Relaxed structures from a DFT study of Pd on Ru's site at the antiphase boundary on (112) in RuAl (Pm-3m)

They can include metastable forms and reference structures, such as a clean host or a free molecule. Learned potentials proposed many of the starting structures, and made any amorphous part.

A guest at one site (Al80PdRu79), relaxed in r2SCAN:
160
Lattice="8.4377 0 0 0 10.334 0 0 -1.3438 24.4593" pbc="T T T"
Al 2.11 1.099 0.574
Al 6.328 1.099 0.574
Ru 2.11 3.682 0.576
Ru 6.328 3.682 0.576
Al 2.109 6.266 0.573
Al 6.328 6.266 0.573
Ru 2.109 8.85 0.576
Ru 6.328 8.85 0.576
Ru 0 1.955 1.792
Ru 4.219 1.955 1.792
Al 0 4.54 1.786
Al 4.219 4.539 1.789
Ru 0 7.124 1.79
Ru 4.219 7.123 1.791
Al 0 9.707 1.789
Al 4.219 9.706 1.788
Ru 2.11 0.228 3.009
Ru 6.327 0.228 3.009
Al 2.11 2.812 3.008
Al 6.328 2.812 3.008
Ru 2.11 5.395 3.007
Ru 6.327 5.395 3.007
Al 2.109 7.979 3.009
Al 6.329 7.979 3.009
Al 0 1.09 4.224
Al 4.219 1.089 4.224
Ru 0 3.673 4.219
Ru 4.219 3.671 4.224
Al 0 6.259 4.218
Al 4.219 6.256 4.223
Ru 0 8.839 4.224
Ru 4.219 8.838 4.223
Ru 2.111 1.952 5.441
Ru 6.327 1.952 5.441
Al 2.11 4.536 5.442
Al 6.328 4.536 5.442
Ru 2.109 7.119 5.442
Ru 6.328 7.119 5.442
Al 2.109 9.702 5.444
Al 6.329 9.702 5.444
Ru 0 0.224 6.648
Ru 0 5.405 6.643
Ru 4.219 5.401 6.648
Ru 4.219 0.229 6.653
Al 0 2.813 6.654
Al 4.219 2.807 6.669
Al 0 7.974 6.673
Al 4.219 7.975 6.67
Al 2.117 1.065 7.886
Al 6.32 1.065 7.886
Ru 2.11 3.664 7.869
Ru 6.328 3.664 7.869
Al 2.109 6.236 7.892
Al 6.329 6.236 7.892
Ru 2.109 8.829 7.872
Ru 6.329 8.829 7.872
Al 0 4.534 9.013
Al 4.219 4.524 9.043
Ru 0 1.904 9.079
Ru 4.219 1.933 9.123
Ru 0 7.091 9.139
Ru 4.219 7.106 9.121
Al 0 9.678 9.055
Al 4.219 9.69 9.053
Al 2.1 2.709 10.236
Al 6.338 2.709 10.236
Al 2.113 7.889 10.249
Al 6.325 7.889 10.249
Ru 2.109 0.14 10.443
Ru 6.329 0.14 10.443
Ru 2.134 5.302 10.447
Ru 6.303 5.302 10.447
Pd 0 3.625 11.404
Al 0 1.03 11.452
Al 4.219 1.042 11.457
Ru 4.219 3.614 11.524
Al 0 6.189 11.474
Al 4.219 6.214 11.459
Ru 0 8.802 11.559
Ru 4.219 8.813 11.555
Ru 2.106 9.262 12.84
Ru 6.331 9.262 12.84
Al 2.11 1.545 12.938
Al 6.327 1.545 12.938
Ru 2.153 4.144 12.87
Ru 6.284 4.144 12.87
Al 2.11 6.7 12.953
Al 6.328 6.7 12.953
Ru 0 2.45 13.929
Ru 4.219 2.443 13.952
Ru 0 7.606 13.96
Ru 4.219 7.616 13.959
Al 0 -0.141 14.146
Al 4.219 -0.137 14.145
Al 0 5.015 14.156
Al 4.219 5.026 14.154
Ru 2.11 0.646 15.265
Ru 6.328 0.646 15.265
Al 2.108 3.23 15.339
Al 6.33 3.23 15.339
Ru 2.113 5.827 15.294
Ru 6.325 5.827 15.294
Al 2.106 8.397 15.343
Al 6.331 8.397 15.343
Al 0 1.523 16.479
Al 4.219 1.515 16.498
Ru 0 4.088 16.531
Ru 4.219 4.086 16.531
Al 0 6.683 16.503
Al 4.219 6.684 16.508
Ru 0 9.259 16.526
Ru 4.219 9.255 16.522
Al 2.111 -0.222 17.723
Al 6.327 -0.222 17.723
Ru 2.108 2.352 17.736
Ru 6.33 2.352 17.736
Al 2.109 4.943 17.731
Al 6.328 4.943 17.731
Ru 2.109 7.523 17.744
Ru 6.329 7.523 17.744
Ru 0 0.635 18.944
Ru 4.219 0.633 18.949
Al 0 3.216 18.952
Al 4.219 3.214 18.951
Ru 0 5.801 18.951
Ru 4.219 5.8 18.952
Al 0 8.386 18.951
Al 4.219 8.384 18.95
Ru 2.109 -1.085 20.168
Ru 6.328 -1.085 20.168
Al 2.109 1.496 20.168
Al 6.329 1.496 20.168
Ru 2.11 4.08 20.17
Ru 6.328 4.08 20.17
Al 2.109 6.662 20.17
Al 6.328 6.662 20.17
Al 0 -0.225 21.38
Al 4.219 -0.226 21.383
Ru 0 2.357 21.384
Ru 4.219 2.356 21.384
Al 0 4.94 21.384
Al 4.219 4.94 21.385
Ru 0 7.525 21.382
Ru 4.219 7.524 21.383
Ru 2.109 0.629 22.6
Ru 6.328 0.629 22.6
Al 2.11 3.212 22.603
Al 6.328 3.212 22.603
Ru 2.109 5.796 22.6
Ru 6.328 5.796 22.6
Al 2.109 8.379 22.603
Al 6.328 8.379 22.603
Ru 0 -1.097 23.815
Ru 4.219 -1.098 23.816
Al 0 1.487 23.819
Al 4.219 1.486 23.818
Ru 0 4.07 23.815
Ru 4.219 4.069 23.817
Al 0 6.654 23.817
Al 4.219 6.652 23.818

A guest at one site (Al80PdRu79), relaxed in r2SCAN:
160
Lattice="8.4377 0 0 0 10.334 0 0 -1.3438 24.4593" pbc="T T T"
Al 2.109 1.099 0.574
Al 6.328 1.1 0.572
Ru 2.109 3.685 0.572
Ru 6.328 3.684 0.576
Al 2.109 6.268 0.574
Al 6.328 6.267 0.575
Ru 2.109 8.85 0.576
Ru 6.328 8.85 0.576
Ru 4.22 1.963 1.79
Ru 8.436 1.963 1.79
Al 0.001 4.547 1.789
Al 4.218 4.547 1.789
Ru -0.001 7.129 1.793
Ru 4.22 7.129 1.793
Al 0.001 9.713 1.789
Al 4.218 9.713 1.789
Ru 2.109 0.241 3.009
Ru 6.328 0.24 3.005
Al 2.109 2.828 2.998
Al 6.328 2.823 3.011
Ru 2.109 5.41 3.01
Ru 6.328 5.407 3.011
Al 2.109 7.99 3.01
Al 6.328 7.991 3.011
Al 4.222 1.106 4.222
Al 8.435 1.106 4.222
Ru 0 3.688 4.223
Ru 4.219 3.688 4.223
Al 0.001 6.274 4.228
Al 4.218 6.274 4.228
Ru 0 8.855 4.223
Ru 4.219 8.855 4.223
Ru 2.109 1.983 5.421
Ru 6.328 1.974 5.444
Al 2.109 4.565 5.443
Ru 2.109 7.142 5.444
Ru 6.328 7.138 5.446
Al 2.109 9.727 5.448
Al 6.328 9.726 5.437
Al 6.328 4.555 5.452
Ru 4.221 0.258 6.653
Ru 8.436 0.258 6.653
Al 0.001 2.833 6.669
Al 4.218 2.833 6.669
Ru 4.221 5.421 6.659
Ru 8.436 5.421 6.659
Al 0.009 7.997 6.666
Al 4.21 7.997 6.666
Al 2.109 1.121 7.83
Al 6.328 1.089 7.897
Ru 2.109 3.698 7.868
Ru 6.328 3.68 7.884
Al 2.109 6.269 7.895
Al 6.328 6.251 7.9
Ru 6.328 8.841 7.854
Ru 2.109 8.868 7.888
Al 4.268 9.706 9.026
Al 8.389 9.706 9.026
Ru 0.013 1.956 9.135
Ru 4.205 1.956 9.135
Al 4.22 4.556 9.059
Al 8.436 4.556 9.059
Ru 0 7.136 9.127
Ru 4.219 7.136 9.127
Al 2.109 2.825 10.237
Al 6.328 2.745 10.256
Al 2.109 7.9 10.26
Al 6.328 7.917 10.252
Pd 2.109 0.208 10.373
Ru 6.328 0.166 10.465
Ru 6.328 5.334 10.467
Ru 2.109 5.352 10.459
Al 4.231 1.114 11.475
Al 8.426 1.114 11.475
Al 0.001 6.276 11.455
Al 4.218 6.276 11.455
Ru 0.009 8.88 11.54
Ru 4.21 8.88 11.54
Ru 0.001 3.687 11.556
Ru 4.217 3.687 11.556
Ru 2.109 4.059 12.844
Ru 6.328 4.051 12.844
Ru 6.328 9.212 12.839
Ru 2.109 9.257 12.835
Al 2.109 6.648 12.94
Al 6.328 6.633 12.946
Al 2.109 1.496 13.006
Al 6.328 1.47 12.958
Ru 4.221 2.41 13.943
Ru 8.436 2.41 13.943
Ru 0.001 7.582 13.924
Ru 4.218 7.582 13.924
Al 0.001 -0.168 14.142
Al 4.218 -0.168 14.142
Al 4.22 4.999 14.139
Al 8.437 4.999 14.139
Ru 2.109 0.614 15.295
Ru 6.328 0.606 15.273
Al 2.109 3.194 15.345
Al 6.328 3.188 15.341
Ru 2.109 5.782 15.265
Ru 6.328 5.778 15.268
Al 2.109 8.363 15.322
Al 6.328 8.353 15.335
Al 4.222 1.486 16.501
Al 8.434 1.486 16.501
Ru 0 4.059 16.519
Ru 4.219 4.059 16.519
Al 0 6.654 16.491
Al 4.219 6.654 16.491
Ru -0.001 9.221 16.519
Ru 4.219 9.221 16.519
Al 2.109 -0.255 17.731
Al 6.328 -0.255 17.725
Ru 2.109 2.326 17.74
Ru 6.328 2.325 17.739
Al 2.109 4.915 17.722
Al 6.328 4.914 17.723
Ru 2.109 7.492 17.73
Ru 6.328 7.49 17.736
Ru 4.22 0.608 18.948
Ru 8.437 0.608 18.948
Al 0 3.193 18.946
Al 4.218 3.193 18.946
Ru 0 5.777 18.945
Ru 4.219 5.777 18.945
Al 0.001 8.358 18.946
Al 4.218 8.358 18.946
Ru 2.109 -1.107 20.169
Ru 6.328 -1.107 20.167
Al 2.109 1.476 20.167
Al 6.328 1.476 20.167
Ru 2.109 4.063 20.166
Ru 6.328 4.062 20.166
Al 2.109 6.644 20.163
Al 6.328 6.643 20.166
Al 0 -0.241 21.382
Al 4.219 -0.241 21.382
Ru 0 2.343 21.381
Ru 4.219 2.343 21.381
Al -0.001 4.926 21.38
Al 4.219 4.926 21.38
Ru 0 7.509 21.382
Ru 4.219 7.509 21.382
Ru 2.109 0.619 22.599
Ru 6.328 0.62 22.598
Al 2.109 3.203 22.599
Al 6.328 3.203 22.601
Ru 2.109 5.786 22.598
Ru 6.328 5.786 22.599
Al 2.109 8.369 22.603
Al 6.328 8.37 22.602
Ru 0 -1.102 23.815
Ru 4.219 -1.102 23.815
Al 4.22 1.482 23.815
Al 8.437 1.482 23.815
Ru 0 4.066 23.814
Ru 4.219 4.066 23.814
Al 0.001 6.649 23.817
Al 4.218 6.649 23.817

A guest at one site (Al80PdRu79), relaxed in r2SCAN:
160
Lattice="8.4377 0 0 0 10.334 0 0 -1.3438 24.4593" pbc="T T T"
Al 2.109 1.099 0.573
Al 6.329 1.099 0.573
Ru 2.111 3.683 0.574
Ru 6.327 3.683 0.574
Al 2.109 6.267 0.574
Al 6.329 6.267 0.574
Ru 2.11 8.849 0.576
Ru 6.328 8.849 0.576
Ru 0 1.962 1.791
Ru 4.219 1.962 1.788
Al 0 4.55 1.778
Al 4.219 4.544 1.789
Ru 0 7.131 1.794
Ru 4.219 7.127 1.796
Al 0 9.712 1.79
Al 4.219 9.712 1.789
Ru 2.109 0.238 3.007
Ru 6.328 0.238 3.007
Al 2.112 2.821 3.007
Al 6.326 2.821 3.007
Ru 2.11 5.406 3.01
Ru 6.328 5.406 3.01
Al 2.108 7.989 3.014
Al 6.33 7.989 3.014
Al 0 1.108 4.228
Al 4.219 1.106 4.217
Ru 0 3.697 4.202
Ru 4.219 3.686 4.224
Al 0 6.278 4.229
Al 4.219 6.267 4.237
Ru 0 8.857 4.227
Ru 4.219 8.852 4.225
Ru 2.113 1.97 5.44
Ru 6.325 1.97 5.44
Ru 2.112 7.134 5.448
Ru 6.326 7.134 5.448
Al 2.1 9.719 5.444
Al 6.338 9.719 5.444
Al 2.11 4.552 5.452
Al 6.328 4.552 5.452
Ru 4.219 0.237 6.634
Al 0 2.853 6.602
Ru 0 0.271 6.673
Al 4.219 2.825 6.672
Ru 0 5.42 6.66
Ru 4.219 5.404 6.669
Al 0 8 6.669
Al 4.219 7.984 6.671
Al 2.156 1.073 7.861
Al 6.281 1.073 7.861
Ru 2.087 3.666 7.891
Ru 6.351 3.666 7.891
Al 2.111 6.253 7.897
Al 6.326 6.253 7.897
Ru 2.109 8.853 7.877
Ru 6.329 8.853 7.877
Al 0 9.666 9.049
Al 4.219 9.718 9.044
Pd 0 1.944 9.107
Ru 4.219 1.959 9.124
Al 4.219 4.548 9.06
Al 0 4.598 9.061
Ru 0 7.128 9.13
Ru 4.219 7.129 9.126
Al 2.143 2.76 10.279
Al 6.295 2.76 10.279
Al 2.115 7.917 10.254
Al 6.323 7.917 10.254
Ru 2.094 0.188 10.439
Ru 6.344 0.188 10.439
Ru 2.107 5.333 10.463
Ru 6.33 5.333 10.463
Al 0 1.066 11.511
Al 4.219 1.111 11.454
Ru 0 3.656 11.532
Al 0 6.251 11.461
Al 4.219 6.287 11.452
Ru 0 8.843 11.549
Ru 4.219 8.887 11.544
Ru 4.219 3.708 11.568
Ru 2.102 4.074 12.846
Ru 6.335 4.074 12.846
Ru 2.107 9.244 12.832
Ru 6.331 9.244 12.832
Al 2.113 1.498 12.95
Al 6.325 1.498 12.95
Al 2.11 6.661 12.939
Al 6.328 6.661 12.939
Ru 0 2.415 13.942
Ru 4.219 2.423 13.938
Ru 0 7.582 13.932
Ru 4.219 7.593 13.925
Al 4.219 -0.159 14.139
Al 0 4.999 14.146
Al 4.219 5.01 14.141
Al 0 -0.169 14.151
Ru 2.111 0.619 15.27
Ru 6.327 0.619 15.27
Al 2.109 3.197 15.34
Al 6.329 3.197 15.34
Ru 2.11 5.787 15.265
Ru 6.328 5.787 15.265
Al 2.109 8.365 15.331
Al 6.328 8.365 15.331
Al 0 1.49 16.497
Al 4.219 1.49 16.497
Ru 0 4.062 16.521
Ru 4.219 4.062 16.518
Al 0 6.657 16.495
Al 4.219 6.658 16.492
Ru 0 9.227 16.52
Ru 4.219 9.228 16.516
Al 2.11 -0.248 17.721
Al 6.327 -0.248 17.721
Ru 2.11 2.33 17.737
Ru 6.328 2.33 17.737
Al 2.11 4.92 17.72
Al 6.328 4.92 17.72
Ru 2.11 7.497 17.733
Ru 6.328 7.497 17.733
Ru 0 0.612 18.946
Ru 4.219 0.613 18.947
Al 0 3.196 18.947
Al 4.219 3.196 18.945
Ru 0 5.781 18.945
Ru 4.219 5.78 18.945
Al 0 8.362 18.946
Al 4.219 8.363 18.944
Ru 2.11 -1.102 20.165
Ru 6.328 -1.102 20.165
Al 2.109 1.48 20.166
Al 6.329 1.48 20.166
Ru 2.11 4.066 20.165
Ru 6.328 4.066 20.165
Al 2.11 6.647 20.164
Al 6.328 6.647 20.164
Al 0 -0.239 21.381
Al 4.219 -0.238 21.381
Ru 0 2.345 21.381
Ru 4.219 2.345 21.38
Al 0 4.929 21.378
Al 4.219 4.929 21.38
Ru 0 7.512 21.381
Ru 4.219 7.512 21.381
Ru 2.109 0.621 22.598
Ru 6.329 0.621 22.598
Al 2.11 3.204 22.6
Al 6.327 3.204 22.6
Ru 2.109 5.788 22.598
Ru 6.328 5.788 22.598
Al 2.109 8.371 22.601
Al 6.328 8.371 22.601
Ru 0 -1.102 23.815
Ru 4.219 -1.102 23.814
Al 0 1.482 23.816
Al 4.219 1.482 23.814
Ru 0 4.067 23.811
Ru 4.219 4.066 23.815
Al 0 6.65 23.817
Al 4.219 6.649 23.818

A guest at one site (Al80PdRu79), relaxed in r2SCAN:
160
Lattice="8.4377 0 0 0 10.334 0 0 -1.3438 24.4593" pbc="T T T"
Al 2.15 1.083 0.551
Al 6.288 1.083 0.551
Ru 2.093 3.671 0.585
Ru 6.345 3.671 0.585
Al 2.112 6.261 0.572
Al 6.326 6.261 0.572
Ru 2.112 8.847 0.575
Ru 6.326 8.847 0.575
Pd 0 1.963 1.792
Ru 4.219 1.962 1.793
Al 4.219 4.542 1.788
Al 0 4.59 1.79
Ru 0 7.13 1.793
Ru 4.219 7.13 1.792
Al 0 9.671 1.79
Al 4.219 9.718 1.791
Ru 2.094 0.253 3.002
Ru 6.344 0.253 3.002
Al 2.149 2.841 3.034
Al 6.288 2.841 3.034
Ru 2.112 5.412 3.011
Ru 6.326 5.412 3.011
Al 2.112 7.997 3.013
Al 6.326 7.997 3.013
Al 4.219 1.109 4.223
Ru 0 3.676 4.21
Ru 4.219 3.703 4.245
Al 0 6.268 4.228
Al 4.219 6.286 4.227
Ru 0 8.852 4.229
Ru 4.219 8.863 4.225
Al 0 1.09 4.276
Ru 2.112 1.973 5.45
Ru 6.326 1.973 5.45
Al 2.099 4.559 5.447
Al 6.338 4.559 5.447
Ru 2.111 7.143 5.448
Ru 6.326 7.143 5.448
Al 2.109 9.727 5.442
Al 6.328 9.727 5.442
Ru 0 0.25 6.676
Ru 4.219 0.257 6.659
Al 0 2.834 6.666
Al 4.219 2.833 6.678
Ru 0 5.424 6.659
Ru 4.219 5.425 6.656
Al 0 7.997 6.671
Al 4.219 8.004 6.667
Al 2.112 1.101 7.9
Al 6.326 1.101 7.9
Ru 2.11 3.696 7.876
Ru 6.328 3.696 7.876
Al 2.109 6.266 7.898
Al 6.329 6.266 7.898
Ru 2.11 8.863 7.873
Ru 6.328 8.863 7.873
Ru 0 1.971 9.125
Ru 4.219 1.972 9.129
Al 0 4.56 9.058
Al 4.219 4.561 9.058
Ru 0 7.136 9.123
Ru 4.219 7.139 9.124
Al 0 9.724 9.068
Al 4.219 9.728 9.058
Al 2.108 2.753 10.253
Al 6.329 2.753 10.253
Al 2.109 7.92 10.251
Al 6.329 7.92 10.251
Ru 2.11 0.171 10.459
Ru 6.328 0.171 10.459
Ru 2.11 5.339 10.458
Ru 6.328 5.339 10.458
Al 0 1.104 11.452
Al 4.219 1.102 11.454
Al 0 6.271 11.451
Al 4.219 6.27 11.451
Ru 0 3.692 11.555
Ru 4.219 3.692 11.554
Ru 0 8.858 11.556
Ru 4.219 8.857 11.554
Ru 2.11 4.061 12.837
Ru 6.328 4.061 12.837
Ru 2.11 9.228 12.838
Ru 6.328 9.228 12.838
Al 2.109 1.482 12.94
Al 6.329 1.482 12.94
Al 2.109 6.65 12.94
Al 6.328 6.65 12.94
Ru 0 2.413 13.934
Ru 4.219 2.414 13.933
Ru 0 7.58 13.935
Ru 4.219 7.581 13.934
Al 0 -0.168 14.139
Al 4.219 -0.167 14.14
Al 0 5 14.137
Al 4.219 5 14.14
Ru 2.109 0.613 15.266
Ru 6.329 0.613 15.266
Al 2.11 3.191 15.333
Al 6.327 3.191 15.333
Ru 2.109 5.779 15.266
Ru 6.328 5.779 15.266
Al 2.11 8.357 15.334
Al 6.328 8.357 15.334
Al 0 1.483 16.494
Al 4.219 1.485 16.491
Ru 0 4.056 16.514
Ru 4.219 4.056 16.517
Al 0 6.651 16.494
Al 4.219 6.651 16.493
Ru 0 9.222 16.516
Ru 4.219 9.222 16.517
Al 2.109 -0.253 17.719
Al 6.329 -0.253 17.719
Ru 2.11 2.325 17.733
Ru 6.328 2.325 17.733
Al 2.109 4.914 17.719
Al 6.329 4.914 17.719
Ru 2.11 7.491 17.734
Ru 6.328 7.491 17.734
Ru 0 0.609 18.945
Ru 4.219 0.609 18.941
Al 0 3.195 18.935
Al 4.219 3.191 18.943
Ru 0 5.778 18.945
Ru 4.219 5.775 18.945
Al 0 8.358 18.943
Al 4.219 8.358 18.943
Ru 2.109 -1.106 20.162
Ru 6.328 -1.106 20.162
Al 2.112 1.475 20.162
Al 6.326 1.475 20.162
Ru 2.11 4.061 20.164
Ru 6.328 4.061 20.164
Al 2.109 6.643 20.164
Al 6.329 6.643 20.164
Al 0 -0.239 21.384
Al 4.219 -0.238 21.373
Ru 4.219 2.344 21.379
Ru 0 2.351 21.362
Al 0 4.932 21.379
Al 4.219 4.926 21.384
Ru 0 7.511 21.378
Ru 4.219 7.511 21.38
Ru 2.112 0.62 22.594
Ru 6.326 0.62 22.594
Al 2.109 3.201 22.606
Al 6.329 3.201 22.606
Ru 2.111 5.785 22.596
Ru 6.327 5.785 22.596
Al 2.1 8.369 22.6
Al 6.338 8.369 22.6
Ru 0 -1.088 23.831
Ru 4.219 -1.116 23.796
Al 0 1.5 23.766
Al 4.219 1.479 23.822
Ru 0 4.069 23.812
Ru 4.219 4.058 23.816
Al 4.219 6.638 23.815
Al 0 6.654 23.814

A guest at one site (Al80PdRu79), relaxed in r2SCAN:
160
Lattice="8.4377 0 0 0 10.334 0 0 -1.3438 24.4593" pbc="T T T"
Al 2.109 1.058 0.574
Al 6.328 1.105 0.576
Pd 2.109 3.685 0.575
Ru 6.328 3.684 0.576
Al 2.109 6.311 0.574
Al 6.328 6.263 0.572
Ru 2.109 8.852 0.576
Ru 6.328 8.851 0.576
Ru 0.016 1.976 1.785
Ru 4.203 1.976 1.785
Al 4.259 4.564 1.813
Al 8.397 4.564 1.813
Ru 4.221 7.135 1.793
Ru 8.435 7.135 1.793
Al 4.221 9.721 1.793
Al 8.435 9.721 1.793
Ru 2.109 0.238 3.013
Ru 6.328 0.248 3.009
Al 6.328 2.827 3.007
Ru 2.109 5.395 2.995
Ru 6.328 5.423 3.029
Al 2.109 7.986 3.013
Al 6.328 8.003 3.012
Al 2.109 2.807 3.061
Al 0 1.109 4.222
Al 4.219 1.109 4.222
Ru 4.221 3.688 4.23
Ru 8.435 3.688 4.23
Al 0.009 6.275 4.227
Al 4.209 6.275 4.227
Ru 4.221 8.857 4.228
Ru 8.436 8.857 4.228
Ru 6.328 1.973 5.449
Al 2.109 4.557 5.442
Ru 2.109 7.14 5.448
Ru 6.328 7.141 5.447
Al 2.109 9.72 5.447
Al 6.328 9.727 5.442
Ru 2.109 1.966 5.466
Al 6.328 4.557 5.453
Ru -0.001 0.262 6.657
Ru 4.22 0.262 6.657
Al 4.221 2.84 6.674
Al 8.436 2.84 6.674
Ru 0 5.428 6.659
Ru 4.219 5.428 6.659
Al 0.001 8.005 6.672
Al 4.218 8.005 6.672
Al 2.109 1.098 7.908
Al 6.328 1.102 7.9
Ru 2.109 3.697 7.874
Ru 6.328 3.697 7.877
Al 2.109 6.269 7.899
Al 6.328 6.268 7.9
Ru 2.109 8.862 7.874
Ru 6.328 8.864 7.873
Ru 0 1.974 9.127
Ru 4.219 1.974 9.127
Al 0 4.564 9.058
Al 4.218 4.564 9.058
Ru 0 7.142 9.126
Ru 4.219 7.142 9.126
Al 0 9.73 9.058
Al 4.219 9.73 9.058
Al 2.109 2.755 10.253
Al 6.328 2.753 10.254
Al 2.109 7.921 10.252
Al 6.328 7.921 10.252
Ru 2.109 0.173 10.459
Ru 6.328 0.172 10.458
Ru 2.109 5.341 10.458
Ru 6.328 5.34 10.458
Al -0.001 1.105 11.453
Al 4.219 1.105 11.453
Al 0 6.272 11.451
Al 4.219 6.272 11.451
Ru 0 3.693 11.554
Ru 4.219 3.693 11.554
Ru 0 8.86 11.554
Ru 4.219 8.86 11.554
Ru 2.109 4.058 12.837
Ru 6.328 4.059 12.838
Ru 2.109 9.226 12.837
Ru 6.328 9.226 12.837
Al 2.109 1.479 12.94
Al 6.328 1.48 12.94
Al 2.109 6.647 12.937
Al 6.328 6.647 12.939
Ru 0 2.412 13.932
Ru 4.219 2.412 13.932
Ru 0 7.578 13.932
Ru 4.219 7.578 13.932
Al 0 -0.17 14.138
Al 4.219 -0.17 14.138
Al 0 4.998 14.138
Al 4.219 4.998 14.138
Ru 2.109 0.61 15.266
Ru 6.328 0.609 15.266
Al 2.109 3.187 15.333
Al 6.328 3.187 15.332
Ru 2.109 5.779 15.264
Ru 6.328 5.777 15.265
Al 2.109 8.355 15.333
Al 6.328 8.354 15.334
Al 0 1.482 16.491
Al 4.219 1.482 16.491
Ru 0 4.054 16.515
Ru 4.219 4.054 16.515
Al 0 6.65 16.492
Al 4.219 6.65 16.492
Ru -0.001 9.221 16.516
Ru 4.219 9.221 16.516
Al 2.109 -0.256 17.719
Al 6.328 -0.255 17.718
Ru 2.109 2.322 17.734
Ru 6.328 2.323 17.731
Al 2.109 4.915 17.71
Al 6.328 4.912 17.718
Ru 2.109 7.491 17.734
Ru 6.328 7.489 17.735
Ru 0 0.607 18.942
Ru 4.219 0.607 18.942
Al 4.221 3.189 18.942
Al 8.436 3.189 18.942
Ru -0.001 5.774 18.944
Ru 4.22 5.774 18.944
Al 0.001 8.357 18.944
Al 4.218 8.357 18.944
Ru 2.109 4.07 20.146
Ru 2.109 -1.104 20.163
Ru 6.328 -1.104 20.163
Al 2.109 1.478 20.169
Al 6.328 1.478 20.158
Ru 6.328 4.063 20.163
Al 2.109 6.649 20.164
Al 6.328 6.643 20.169
Al 0.009 -0.242 21.379
Al 4.209 -0.242 21.379
Ru 4.222 2.343 21.377
Ru 8.435 2.343 21.377
Al 0 4.924 21.385
Al 4.218 4.924 21.385
Ru 4.221 7.508 21.378
Ru 8.436 7.508 21.378
Al 2.109 3.22 22.55
Ru 2.109 0.633 22.614
Ru 6.328 0.605 22.58
Al 6.328 3.201 22.606
Ru 2.109 5.79 22.595
Ru 6.328 5.78 22.599
Al 2.109 8.375 22.599
Al 6.328 8.358 22.6
Ru 4.221 -1.105 23.814
Ru 8.435 -1.105 23.814
Al 4.259 1.465 23.794
Al 8.397 1.465 23.794
Ru 0.016 4.052 23.823
Ru 4.202 4.052 23.823
Al 4.221 6.643 23.814
Al 8.436 6.643 23.814
